Relaxed point defects in Ca2Zr7O16 (R-3)

Each is one defect in a periodic cell, named by the atoms that it adds and removes. Nearby atoms may have rearranged, and its site needn't be the most stable one. Unless it was free, the lattice is the bulk crystal's, which may come from another functional.

O in place of one Zr atom (Ca6O49Zr20, charge -2), loosely relaxed in r2SCAN:
75
Lattice="-3.1839 -1.8382 -8.8384 9.5517 -5.5147 0 0 -11.0294 0" pbc="T T T"
Zr 3.184 -12.865 -8.824
Ca -0.029 -11.045 -8.791
Zr -3.131 -1.858 -8.802
Ca 6.401 -14.603 -8.715
O 0.895 -9.007 -7.873
O 1.359 -12.818 -7.787
O 4.157 -11.297 -7.807
O -1.829 -7.299 -7.758
O 4.553 -7.262 -7.841
O 0.938 -5.811 -7.8
O -2.334 -3.43 -7.784
O 4.063 -14.424 -7.739
O -2.24 -11.331 -7.725
O -0.011 -3.708 -6.478
O 3.205 -9.189 -6.438
O 3.18 -5.501 -6.385
O 6.37 -14.696 -6.334
O 0.014 -11.058 -6.325
O 6.383 -11.051 -6.337
Zr 1.168 -9.407 -5.861
Zr 4.001 -7.333 -5.867
Zr 4.368 -14.945 -5.786
Zr 0.807 -12.893 -5.818
Zr 4.385 -10.827 -5.837
Zr 1.19 -5.331 -5.838
Zr -1.991 -3.923 -5.804
Zr 7.236 -12.883 -5.72
Zr -1.937 -10.742 -5.707
O -0.859 -8.829 -5.461
O 2.387 -11.376 -5.311
O 5.424 -8.869 -5.262
O 1.825 -7.378 -5.317
O 5.498 -5.752 -5.264
O 4.963 -12.963 -5.199
O -0.821 -5.747 -5.234
O 2.142 -3.435 -5.206
O -1.321 -1.963 -5.25
O 1.307 -9.448 -3.797
O 7.629 -16.578 -3.664
O 4.475 -10.888 -3.651
O 3.996 -7.193 -3.664
O 4.063 -4.086 -3.654
O 0.844 -12.608 -3.612
O 7.037 -12.31 -3.629
O 7.337 -9.486 -3.624
O 1.288 -5.551 -3.542
Zr 2.404 -11.027 -3.058
Zr 2.011 -7.627 -3.062
Zr 5.226 -13.121 -3.003
Zr 5.167 -8.97 -3.026
Zr 8.322 -7.514 -3.043
Zr -0.903 -5.575 -3.004
Zr 5.591 -5.481 -3.031
Zr 1.972 -3.477 -3.015
O 3.193 -12.9 -2.531
O 6.335 -7.369 -2.465
O -0.03 -3.677 -2.471
O 6.203 -14.714 -2.376
O -0.075 -7.562 -2.437
O 3.227 -9.181 -2.27
O -0.799 -8.848 -2.341
O 1.794 -11.078 -1.091
O 5.572 -9.47 -1.093
O 2.157 -7.026 -1.097
O 8.622 -7.025 -1.082
O 4.962 -5.604 -1.07
O 2.282 -3.911 -1.055
O 5.395 -12.557 -1.029
O 8.239 -11.092 -1.03
O 8.655 -14.685 -0.925
Ca 6.346 -14.649 -0.065
Ca 6.352 -7.347 -0.039
Zr 3.169 -5.546 -0.015
Ca 0.004 -3.699 -0.01
Ca 3.194 -1.861 -0.033

O in place of one Zr atom (Ca6O49Zr20, charge -4), loosely relaxed in r2SCAN:
75
Lattice="-3.1839 -1.8382 -8.8384 9.5517 -5.5147 0 0 -11.0294 0" pbc="T T T"
Zr 6.355 -18.333 -8.83
Ca -0.017 -11.051 -8.813
O 0.923 -8.974 -7.87
O 4.023 -14.374 -7.755
O 1.344 -12.802 -7.788
O 4.114 -11.277 -7.791
O 4.519 -7.451 -7.789
O -1.83 -7.251 -7.788
O 0.918 -5.798 -7.803
O -2.302 -3.47 -7.792
O -2.149 -11.406 -7.71
O 0.017 -3.692 -6.468
O 6.365 -14.69 -6.418
O 3.171 -9.213 -6.366
O 3.189 -5.501 -6.441
O 0.026 -11.034 -6.323
O 6.361 -11.038 -6.339
Zr 4.374 -14.934 -5.836
Zr 0.812 -12.866 -5.815
Zr 7.221 -12.872 -5.764
Zr 4.371 -10.827 -5.81
Zr -1.948 -10.742 -5.756
Zr 1.152 -9.396 -5.842
Zr 3.97 -7.341 -5.848
Zr 1.213 -5.292 -5.842
Zr -1.992 -3.895 -5.831
O -0.887 -8.816 -5.491
O 2.198 -14.407 -5.259
O 2.385 -11.401 -5.297
O 5.405 -8.853 -5.262
O 1.796 -7.366 -5.336
O -0.815 -5.726 -5.257
O 5.489 -5.739 -5.306
O -1.307 -1.96 -5.275
O 4.97 -12.957 -5.229
O 1.261 -9.46 -3.806
O 7.598 -16.625 -3.724
O 7.016 -12.275 -3.688
O 3.992 -7.162 -3.657
O 1.437 -5.449 -3.673
O 4.111 -4.053 -3.686
O 0.823 -12.6 -3.595
O 4.467 -10.86 -3.638
O 7.298 -9.416 -3.618
Zr 1.891 -7.589 -3.052
Zr 5.606 -5.459 -3.055
Zr 1.99 -3.459 -3.052
Zr 5.248 -13.108 -3.031
Zr 2.383 -11.003 -3
Zr 5.136 -8.922 -3.031
Zr 8.303 -7.54 -3.019
Zr -0.862 -5.612 -3.041
O 3.216 -12.891 -2.604
O 0.007 -7.291 -2.479
O -0.005 -3.714 -2.538
O 6.286 -14.686 -2.443
O 6.311 -7.335 -2.421
O 3.174 -9.152 -2.291
O -0.464 -9.908 -1.653
O 8.169 -11.002 -1.051
O 5.497 -9.435 -1.079
O 2.219 -7.029 -1.072
O 4.979 -5.519 -1.08
O 2.301 -3.902 -1.094
O 5.381 -12.555 -1.049
O 1.925 -11.162 -1.029
O 8.608 -7.19 -1.038
O 8.491 -14.652 -0.527
Ca 6.26 -14.654 -0.102
Ca 0.001 -7.188 -0.078
Zr 6.346 -10.997 -0.008
Ca 9.534 -9.153 -0.02
Ca 6.369 -7.355 -0.007
Zr 3.178 -5.534 -0.02
Ca 3.157 -1.846 -0.024

O in place of one Zr atom (Ca6O49Zr20, charge -6), loosely relaxed in r2SCAN:
75
Lattice="-3.1839 -1.8382 -8.8384 9.5517 -5.5147 0 0 -11.0294 0" pbc="T T T"
Zr 3.156 -12.849 -8.788
Ca 6.318 -11.003 -8.811
Zr 6.336 -7.311 -8.769
Ca 0.001 -11.057 -8.748
Ca 3.16 -9.232 -8.741
Zr -0.047 -7.349 -8.705
O 1.082 -5.518 -7.992
O 0.983 -9.142 -7.912
O -2.169 -7.327 -7.928
O 1.308 -12.795 -7.763
O 4.137 -11.249 -7.76
O 3.98 -14.39 -7.678
O 4.514 -7.586 -7.656
O -2.339 -3.518 -7.721
O -2.026 -11.578 -7.558
O -0.077 -7.246 -6.596
O -0.015 -3.676 -6.49
O 6.374 -14.808 -6.429
O 3.197 -5.57 -6.386
O 6.38 -11.073 -6.223
O 0.129 -10.979 -6.1
O 3.056 -9.295 -6.146
Zr 1.108 -5.407 -5.978
Zr 7.299 -12.943 -5.87
Zr 0.872 -9.015 -5.858
Zr 4.379 -15.008 -5.769
Zr 0.856 -12.89 -5.765
Zr 4.35 -10.889 -5.753
Zr -2.014 -3.891 -5.757
Zr 3.975 -7.41 -5.736
Zr -1.931 -10.852 -5.619
O 5.026 -13.047 -5.201
O 2.577 -11.761 -5.18
O 5.414 -8.875 -5.179
O 5.503 -5.809 -5.196
O 2.142 -3.492 -5.202
O -1.302 -1.977 -5.164
O -1.102 -8.991 -5.138
O 1.925 -7.319 -5.119
O -0.824 -5.489 -5.058
O 1.299 -9.502 -3.842
O 7.057 -12.327 -3.677
O 4.502 -10.904 -3.585
O 4.107 -4.103 -3.639
O 7.593 -16.676 -3.546
O 0.82 -12.672 -3.541
O 7.262 -9.423 -3.485
O 4.035 -7.2 -3.514
O 1.415 -5.496 -3.496
Zr 2.367 -11.07 -3.064
Zr 5.282 -13.118 -3.028
Zr -0.835 -5.651 -2.971
Zr 1.976 -3.526 -3.001
Zr 5.146 -8.963 -2.939
Zr 1.921 -7.625 -2.935
Zr 8.287 -7.584 -2.944
Zr 5.576 -5.505 -2.923
O 3.23 -12.937 -2.506
O 6.262 -14.711 -2.366
O 0.001 -7.393 -2.431
O -0.023 -3.728 -2.401
O 6.304 -7.375 -2.289
O 3.167 -9.237 -2.23
O 5.443 -12.491 -1.064
O 1.708 -11.153 -1.116
O 8.116 -11.064 -1.007
O 5.475 -9.45 -0.988
O 2.237 -7.071 -0.951
O 8.612 -7.098 -1.008
O 4.929 -5.558 -0.978
O 2.281 -3.938 -1.003
O 8.623 -14.873 -0.492
Ca 6.411 -14.615 -0.069
Ca 9.452 -12.828 -0.058
Ca 3.164 -12.847 -0.035

O in place of one Zr atom (Ca6O49Zr20, charge -1, atomic moments summing to 0.9 μB), loosely relaxed in r2SCAN:
75
Lattice="-3.1839 -1.8382 -8.8384 9.5517 -5.5147 0 0 -11.0294 0" pbc="T T T"
Zr 3.184 -12.883 -8.825
Ca -0.025 -11.052 -8.8
Zr -3.111 -1.91 -8.77
Ca 6.408 -14.604 -8.679
O 0.899 -9.002 -7.892
O 1.369 -12.835 -7.787
O -2.277 -11.31 -7.755
O 4.158 -11.315 -7.811
O 4.555 -7.244 -7.85
O 0.927 -5.822 -7.784
O -2.31 -3.45 -7.788
O 4.082 -14.451 -7.748
O -1.817 -7.305 -7.75
O -0.006 -3.707 -6.458
O 3.211 -9.187 -6.439
O 3.179 -5.503 -6.377
O 6.373 -14.691 -6.305
O 0.011 -11.06 -6.348
O 6.386 -11.047 -6.337
Zr 1.163 -9.404 -5.867
Zr 4.007 -7.332 -5.869
Zr 4.365 -14.943 -5.781
Zr 0.81 -12.886 -5.818
Zr 4.385 -10.833 -5.843
Zr 1.188 -5.336 -5.823
Zr -1.987 -3.927 -5.789
Zr 7.244 -12.876 -5.712
Zr -1.93 -10.743 -5.719
O -0.855 -8.837 -5.445
O 2.377 -11.359 -5.305
O 5.432 -8.866 -5.259
O 1.829 -7.384 -5.314
O -1.33 -1.949 -5.255
O 4.952 -12.952 -5.206
O -0.827 -5.743 -5.222
O 5.505 -5.75 -5.248
O 2.153 -3.445 -5.187
O 1.277 -9.437 -3.783
O 7.646 -16.565 -3.657
O 3.993 -7.183 -3.661
O 0.841 -12.604 -3.618
O 7.034 -12.308 -3.624
O 4.477 -10.899 -3.647
O 7.343 -9.476 -3.62
O 4.109 -4.043 -3.619
O 1.26 -5.564 -3.524
Zr 2.403 -11.027 -3.064
Zr 2.03 -7.616 -3.079
Zr 5.21 -13.096 -3.013
Zr 5.169 -8.972 -3.026
Zr 8.33 -7.504 -3.042
Zr -0.917 -5.534 -3.013
Zr 5.612 -5.48 -3.041
Zr 1.972 -3.471 -3.005
O 3.183 -12.891 -2.521
O 6.333 -7.36 -2.468
O -0.03 -3.662 -2.46
O 6.316 -14.685 -2.422
O 8.689 -14.368 -2.356
O -0.163 -7.636 -2.446
O 3.227 -9.177 -2.289
O 1.781 -11.066 -1.095
O 5.58 -9.489 -1.103
O 2.114 -7.025 -1.116
O 8.615 -7.018 -1.077
O 4.981 -5.536 -1.08
O 2.281 -3.913 -1.052
O 8.662 -14.698 -1.019
O 5.398 -12.585 -1.031
O 8.252 -11.121 -1.042
Ca 6.295 -14.671 -0.023
Ca 6.358 -7.357 -0.036
Zr 3.163 -5.544 -0.021
Ca 0.011 -3.714 -0.003
Ca 3.196 -1.865 -0.03

O in place of one Zr atom (Ca6O49Zr20, charge -3, atomic moments summing to 0.9 μB), loosely relaxed in r2SCAN:
75
Lattice="-3.1839 -1.8382 -8.8384 9.5517 -5.5147 0 0 -11.0294 0" pbc="T T T"
Ca -0.013 -11.029 -8.815
Zr -3.149 -1.884 -8.82
O 0.917 -8.964 -7.858
O 4.054 -14.423 -7.784
O 1.347 -12.821 -7.788
O -2.222 -11.368 -7.751
O 4.119 -11.286 -7.791
O 4.537 -7.369 -7.813
O -1.838 -7.264 -7.786
O 0.925 -5.782 -7.802
O -2.316 -3.441 -7.784
O 6.366 -14.686 -6.398
O 3.184 -9.197 -6.376
O 3.187 -5.499 -6.418
O -0.002 -3.692 -6.447
O 0.014 -11.041 -6.341
O 6.372 -11.034 -6.341
Zr 4.372 -14.93 -5.826
Zr 0.81 -12.864 -5.821
Zr 4.38 -10.822 -5.823
Zr -1.948 -10.74 -5.755
Zr 1.148 -9.394 -5.84
Zr 3.977 -7.331 -5.842
Zr 1.211 -5.292 -5.829
Zr -1.995 -3.916 -5.791
Zr 7.224 -12.871 -5.745
O -0.889 -8.827 -5.469
O 2.195 -14.411 -5.252
O 2.379 -11.375 -5.29
O 5.415 -8.85 -5.265
O 1.798 -7.371 -5.324
O 5.498 -5.73 -5.285
O -1.325 -1.948 -5.271
O 4.972 -12.953 -5.226
O -0.814 -5.733 -5.235
O 1.238 -9.454 -3.788
O 7.608 -16.603 -3.702
O 7.027 -12.3 -3.672
O 4.473 -10.864 -3.65
O 4 -7.17 -3.664
O 1.425 -5.452 -3.656
O 4.121 -4.036 -3.674
O 0.822 -12.602 -3.609
O 7.309 -9.426 -3.628
Zr 5.246 -13.117 -3.017
Zr 2.401 -11.012 -3.04
Zr 5.138 -8.923 -3.026
Zr 1.902 -7.581 -3.048
Zr 8.304 -7.55 -3.04
Zr -0.848 -5.631 -3.02
Zr 5.601 -5.459 -3.038
Zr 1.99 -3.456 -3.04
O 3.21 -12.882 -2.572
O -0.008 -3.706 -2.522
O 6.288 -14.69 -2.406
O 0.015 -7.313 -2.445
O 6.323 -7.339 -2.433
O 3.175 -9.164 -2.309
O -0.557 -9.89 -1.842
O 1.862 -11.119 -1.055
O 5.5 -9.441 -1.076
O 8.612 -7.134 -1.052
O 2.226 -7.043 -1.057
O 4.984 -5.53 -1.063
O 2.295 -3.899 -1.082
O 5.381 -12.556 -1.039
O 8.18 -11.006 -1.038
O 8.549 -14.742 -0.755
Ca 3.171 -12.869 -0.028
Zr 6.351 -11.004 -0.006
Ca 9.538 -9.175 -0.027
Ca 6.354 -7.347 -0.007
Ca 0.018 -7.171 -0.015
Zr 3.177 -5.532 -0.019
Ca 6.233 -3.618 -0.046

O in place of one Zr atom (Ca6O49Zr20, charge -5, atomic moments summing to 0.8 μB), relaxed in r2SCAN:
75
Lattice="-3.1839 -1.8382 -8.8384 9.5517 -5.5147 0 0 -11.0294 0" pbc="T T T"
Zr 3.157 -12.852 -8.783
Ca 6.322 -11.047 -8.829
Ca 0.002 -11.049 -8.747
Ca 3.16 -9.221 -8.748
Zr -0.052 -7.357 -8.686
Zr -3.123 -1.948 -8.737
O 1.07 -5.52 -7.978
O 0.988 -9.14 -7.925
O -2.162 -7.331 -7.914
O 1.309 -12.813 -7.761
O 4.147 -11.252 -7.766
O 3.993 -14.412 -7.69
O 4.556 -7.434 -7.705
O -2.329 -3.527 -7.727
O -2.134 -11.526 -7.612
O -0.069 -7.248 -6.578
O -0.032 -3.679 -6.478
O 6.37 -14.798 -6.409
O 3.185 -5.56 -6.378
O 6.395 -11.064 -6.229
O 0.09 -10.984 -6.155
O 3.091 -9.248 -6.211
Zr 1.105 -5.41 -5.97
Zr 7.3 -12.949 -5.852
Zr 0.88 -9.018 -5.876
Zr 4.369 -14.995 -5.76
Zr 0.847 -12.888 -5.767
Zr 4.359 -10.867 -5.771
Zr 3.983 -7.379 -5.723
Zr -2.006 -3.911 -5.704
Zr -1.946 -10.845 -5.616
O 5.023 -13.035 -5.204
O 2.562 -11.72 -5.204
O 5.421 -8.866 -5.199
O 5.495 -5.789 -5.177
O 2.132 -3.493 -5.186
O -1.319 -1.967 -5.173
O -1.096 -9.002 -5.131
O 1.933 -7.32 -5.112
O -0.812 -5.496 -5.032
O 1.302 -9.509 -3.861
O 7.059 -12.326 -3.672
O 4.502 -10.897 -3.603
O 4.112 -4.091 -3.625
O 7.597 -16.669 -3.55
O 0.815 -12.658 -3.548
O 7.262 -9.427 -3.498
O 4.035 -7.209 -3.52
O 1.411 -5.527 -3.448
Zr 2.381 -11.079 -3.094
Zr 5.279 -13.116 -3.03
Zr 8.285 -7.587 -2.956
Zr 1.972 -3.535 -2.991
Zr 5.142 -8.961 -2.937
Zr 1.918 -7.635 -2.927
Zr -0.831 -5.681 -2.947
Zr 5.576 -5.499 -2.912
O 3.224 -12.937 -2.508
O 6.274 -14.704 -2.352
O -0.014 -7.445 -2.384
O -0.029 -3.73 -2.418
O 6.311 -7.372 -2.297
O 3.161 -9.249 -2.233
O 5.433 -12.495 -1.06
O 1.719 -11.165 -1.11
O 8.133 -11.064 -0.99
O 5.482 -9.452 -0.992
O 8.616 -7.121 -0.993
O 4.934 -5.545 -0.965
O 2.274 -3.941 -0.993
O 2.23 -7.082 -0.936
O 8.59 -14.875 -0.606
Ca 6.338 -14.608 -0.049
Ca 3.196 -12.861 -0.046
Ca 9.485 -12.801 -0.007

O in place of one Zr atom (Ca6O49Zr20, charge +1, atomic moments summing to 0.9 μB), loosely relaxed in r2SCAN:
75
Lattice="-3.1839 -1.8382 -8.8384 9.5517 -5.5147 0 0 -11.0294 0" pbc="T T T"
Ca 6.369 -14.613 -8.812
Zr 3.188 -12.891 -8.833
Ca -3.172 -5.557 -8.822
Zr -3.103 -1.945 -8.754
Ca 3.072 -5.474 -8.718
O -2.301 -11.24 -7.86
O 0.934 -8.946 -7.908
O 4.067 -14.477 -7.775
O 1.369 -12.905 -7.781
O 4.131 -11.312 -7.804
O -1.819 -7.283 -7.801
O 4.566 -7.287 -7.807
O 0.908 -5.764 -7.749
O -2.271 -3.421 -7.737
O 6.346 -14.651 -6.402
O 0.013 -11.062 -6.436
O 6.393 -11.025 -6.352
O 3.193 -9.189 -6.429
O 3.183 -5.501 -6.334
O -0.033 -3.639 -6.293
Zr 4.371 -10.832 -5.856
Zr -1.963 -10.701 -5.901
Zr 1.151 -9.4 -5.868
Zr 3.993 -7.348 -5.852
Zr 4.37 -14.9 -5.805
Zr 7.239 -12.868 -5.762
Zr 0.844 -12.836 -5.804
Zr 1.2 -5.288 -5.773
Zr -2.023 -3.936 -5.727
O -0.898 -8.865 -5.508
O 4.959 -12.906 -5.266
O 2.358 -11.332 -5.275
O 1.822 -7.394 -5.291
O 5.521 -5.727 -5.288
O 2.258 -14.411 -5.181
O 5.4 -8.893 -5.22
O -0.821 -5.765 -5.212
O -1.427 -1.834 -5.178
O 1.157 -9.465 -3.781
O 7.674 -16.655 -3.745
O 4.374 -14.931 -3.551
O 0.82 -12.655 -3.597
O 7.053 -12.366 -3.64
O 4.508 -10.943 -3.612
O 7.352 -9.486 -3.591
O 4.05 -7.115 -3.63
O 1.4 -5.471 -3.601
Zr 5.168 -12.957 -3.064
Zr 2.351 -11.008 -3.051
Zr 1.912 -7.611 -3.093
Zr 5.513 -5.649 -3.111
Zr 5.172 -8.989 -3.011
Zr 8.387 -7.651 -2.963
Zr -0.841 -5.64 -2.997
Zr 1.997 -3.456 -2.999
O 3.169 -12.847 -2.515
O 6.745 -14.727 -2.379
O 3.19 -9.16 -2.39
O -0.017 -7.424 -2.422
O 6.364 -7.394 -2.431
O 0.016 -3.736 -2.416
O 8.135 -14.785 -2.307
O 5.448 -12.669 -1.073
O 1.781 -11.058 -1.083
O 5.486 -9.501 -1.072
O 2.213 -7.009 -1.12
O 5.014 -5.418 -1.145
O 2.316 -3.879 -1.051
O 8.468 -14.866 -0.998
O 8.192 -11.071 -1.036
O 8.635 -7.069 -1.043
Ca 3.193 -9.204 -0.025
Ca 6.365 -7.359 -0.004
Zr 3.176 -5.487 -0.001
Ca 3.2 -1.847 -0.002

Ca in place of one O atom (Ca7O47Zr21, charge +2), loosely relaxed in r2SCAN:
75
Lattice="-3.1839 -1.8382 -8.8384 9.5517 -5.5147 0 0 -11.0294 0" pbc="T T T"
Ca -3.124 -9.084 -8.805
Ca 0 -3.695 -8.836
Ca 2.958 -16.204 -8.668
Zr -2.879 -12.883 -8.734
Ca 2.967 -9.513 -8.708
O 4.056 -14.414 -7.773
O 1.398 -12.819 -7.755
O 4.099 -11.314 -7.769
O -2.208 -11.213 -7.831
O 0.877 -8.972 -7.79
O -1.83 -7.308 -7.789
O 4.651 -7.218 -7.844
O 0.919 -5.783 -7.756
O -2.219 -3.514 -7.797
O 6.369 -14.697 -6.382
O 6.365 -11.02 -6.352
O 3.201 -9.18 -6.441
O 0.012 -3.678 -6.36
O 0.002 -11.033 -6.324
O 3.177 -5.492 -6.348
Zr 4.004 -7.338 -5.893
Zr 4.358 -14.882 -5.839
Zr 0.831 -12.861 -5.825
Zr 7.169 -12.843 -5.838
Zr -1.969 -10.798 -5.808
Zr 4.389 -10.808 -5.802
Zr 1.187 -9.403 -5.814
Zr 1.187 -5.312 -5.779
Zr -1.98 -3.927 -5.793
O -0.957 -8.883 -5.263
O 1.817 -7.425 -5.25
O 5.518 -5.761 -5.3
O 2.226 -14.403 -5.212
O 4.989 -12.922 -5.228
O 2.358 -11.229 -5.212
O 5.406 -8.865 -5.244
O -0.846 -5.76 -5.217
O -1.395 -1.91 -5.242
O 4.026 -7.105 -3.663
O 7.676 -16.457 -3.609
O 0.844 -12.632 -3.619
O 7.2 -12.623 -3.618
O 4.584 -10.942 -3.608
O 0.975 -9.473 -3.629
O 7.336 -9.509 -3.61
O 1.37 -5.472 -3.587
O 4.18 -3.961 -3.626
Zr 5.405 -5.559 -3.187
Zr 8.403 -14.44 -3.124
Zr 8.393 -7.621 -3.073
Zr 5.203 -13.084 -3.008
Zr 2.396 -11.021 -3.03
Zr 5.203 -8.96 -3.049
Zr 1.973 -7.56 -3.021
Zr -0.815 -5.543 -2.997
Zr 2.004 -3.442 -3.022
O 3.194 -12.859 -2.54
O 3.196 -9.165 -2.485
O 0.006 -3.696 -2.464
O -0.027 -7.393 -2.41
O 6.393 -7.324 -2.448
O 6.427 -14.714 -2.343
O 8.193 -11.038 -1.054
O 5.454 -9.461 -1.084
O 2.253 -7.056 -1.079
O 8.756 -7.049 -1.11
O 4.948 -5.558 -1.135
Ca 7.262 -5.487 -1.131
O 2.318 -3.908 -1.073
O 5.39 -12.564 -1.049
O 2.001 -11.052 -0.995
Zr 6.366 -11.004 -0.014
Ca 3.183 -9.174 -0.025
Zr 3.184 -5.506 -0.018
Ca 0.019 -3.667 -0.019

Ca in place of one O atom (Ca7O47Zr21, charge +4), loosely relaxed in r2SCAN:
75
Lattice="-3.1839 -1.8382 -8.8384 9.5517 -5.5147 0 0 -11.0294 0" pbc="T T T"
Zr 3.188 -12.834 -8.832
Ca -3.131 -9.048 -8.777
Ca -3.13 -5.602 -8.826
Ca 2.899 -9.528 -8.705
Zr -2.842 -2.003 -8.664
Ca 2.891 -16.15 -8.61
O -2.278 -11.215 -7.903
O 4.684 -7.224 -7.899
O 4.064 -14.412 -7.768
O 4.119 -11.278 -7.803
O 0.861 -8.98 -7.787
O -1.869 -7.324 -7.835
O -2.176 -3.581 -7.792
O 1.433 -12.814 -7.727
O 0.883 -5.806 -7.723
O 3.188 -9.175 -6.47
O 6.358 -14.703 -6.381
O 6.372 -11.004 -6.385
O -0.024 -11.05 -6.32
O 3.165 -5.51 -6.335
O 0.028 -3.673 -6.315
Zr 7.127 -12.829 -5.881
Zr -2.012 -10.815 -5.875
Zr 3.997 -7.359 -5.919
Zr 4.351 -14.87 -5.825
Zr 0.861 -12.861 -5.819
Zr 4.388 -10.813 -5.821
Zr 1.182 -9.411 -5.82
Zr 1.177 -5.334 -5.75
Zr -1.962 -3.969 -5.736
O 5.498 -5.82 -5.356
O 4.974 -12.892 -5.277
O -0.958 -8.842 -5.337
O 2.361 -11.205 -5.208
O 5.405 -8.886 -5.249
O 1.801 -7.448 -5.204
O -0.855 -5.763 -5.198
O -1.42 -1.911 -5.229
O 2.266 -14.439 -5.149
O 7.556 -16.365 -3.664
O 7.203 -12.655 -3.706
O 4.025 -7.15 -3.676
O 4.423 -14.94 -3.595
O 0.862 -12.643 -3.645
O 4.625 -10.981 -3.584
O 0.881 -9.533 -3.575
O 7.344 -9.527 -3.596
O 1.327 -5.475 -3.527
Zr -1.17 -8.881 -3.305
Zr 5.345 -5.682 -3.244
Zr 8.398 -7.567 -3.129
Zr 5.249 -13.046 -2.967
Zr 2.4 -11.068 -3.033
Zr 5.21 -9.019 -3.041
Zr 1.941 -7.598 -2.998
Zr -0.806 -5.527 -2.962
Zr 1.965 -3.437 -2.993
O 3.204 -12.89 -2.551
O 3.178 -9.196 -2.539
O -0.066 -7.456 -2.359
O 6.438 -7.339 -2.394
O -0.033 -3.63 -2.393
O 6.796 -14.515 -2.006
O 8.937 -6.612 -1.359
O 4.907 -5.525 -1.191
O 5.425 -9.475 -1.08
O 2.254 -7.083 -1.079
Ca 7.147 -5.452 -1.132
O 2.31 -3.918 -1.064
O 5.339 -12.524 -1.027
O 2 -11.053 -0.987
O 8.205 -11.049 -1.042
Ca 3.158 -9.183 -0.039
Zr 3.178 -5.512 -0.019
Ca 3.199 -1.877 -0.003

Ca in place of one O atom (Ca7O47Zr21, charge -2), loosely relaxed in r2SCAN:
75
Lattice="-3.1839 -1.8382 -8.8384 9.5517 -5.5147 0 0 -11.0294 0" pbc="T T T"
Ca 6.357 -14.704 -8.829
Ca 3.194 -9.2 -8.828
Ca 0.002 -3.688 -8.806
O 4.16 -11.253 -7.877
O 0.975 -8.966 -7.89
O 4.46 -7.359 -7.911
O 4.12 -14.418 -7.784
O 1.389 -12.894 -7.767
O -2.346 -11.304 -7.757
O 0.916 -5.763 -7.797
O -2.323 -3.426 -7.76
O -1.775 -7.338 -7.746
O 6.372 -14.697 -6.398
O -0.07 -11.083 -6.435
O 6.448 -11.062 -6.408
O 3.17 -5.431 -6.445
O -0.008 -3.677 -6.362
Zr 4.433 -10.896 -5.913
Zr 1.088 -9.418 -5.924
Zr 4.029 -7.267 -5.932
Zr 4.366 -14.916 -5.828
Zr 7.188 -12.865 -5.808
Zr 0.828 -12.834 -5.827
Zr -2.005 -10.82 -5.819
Zr 1.209 -5.316 -5.835
Zr -2.037 -3.896 -5.816
O 2.328 -11.227 -5.328
O 5.369 -8.91 -5.319
O 1.85 -7.432 -5.337
O 2.229 -14.384 -5.23
O 4.997 -12.962 -5.219
O -0.985 -8.883 -5.229
O -0.821 -5.772 -5.22
O 5.527 -5.727 -5.241
O -1.399 -1.907 -5.227
Ca 3.178 -9.187 -4.475
O 7.764 -16.481 -3.619
O 0.851 -12.641 -3.618
O 7.2 -12.6 -3.616
O 4.54 -10.967 -3.575
O 0.962 -9.488 -3.585
O 7.331 -9.499 -3.612
O 4.041 -7.121 -3.583
O 1.383 -5.443 -3.627
O 4.131 -3.999 -3.621
Zr 8.401 -14.486 -3.036
Zr 5.159 -13.064 -3.029
Zr 8.362 -7.564 -3.032
Zr -0.811 -5.523 -3.036
Zr 5.543 -5.546 -3.035
Zr 2.012 -3.461 -3.032
Zr 2.326 -11.084 -2.931
Zr 5.248 -8.982 -2.947
Zr 1.968 -7.498 -2.945
O 6.372 -14.701 -2.502
O -0.054 -7.332 -2.456
O 0.004 -3.683 -2.482
O 3.195 -12.924 -2.432
O 6.413 -7.315 -2.44
O 3.172 -9.185 -2.241
O 8.666 -14.959 -1.08
O 5.462 -12.602 -1.063
O 8.199 -11.041 -1.074
O 8.682 -7.109 -1.088
O 4.981 -5.481 -1.098
O 2.261 -3.941 -1.063
O 1.829 -11.105 -0.951
O 5.495 -9.44 -0.985
O 2.186 -7.048 -0.971
Ca 6.355 -14.702 -0.06
Zr 6.381 -11.019 -0.015
Ca 3.188 -9.21 -0.006
Zr 3.185 -5.521 -0.009
Zr 9.541 -5.525 -0.009
Ca 0.019 -3.67 -0.03
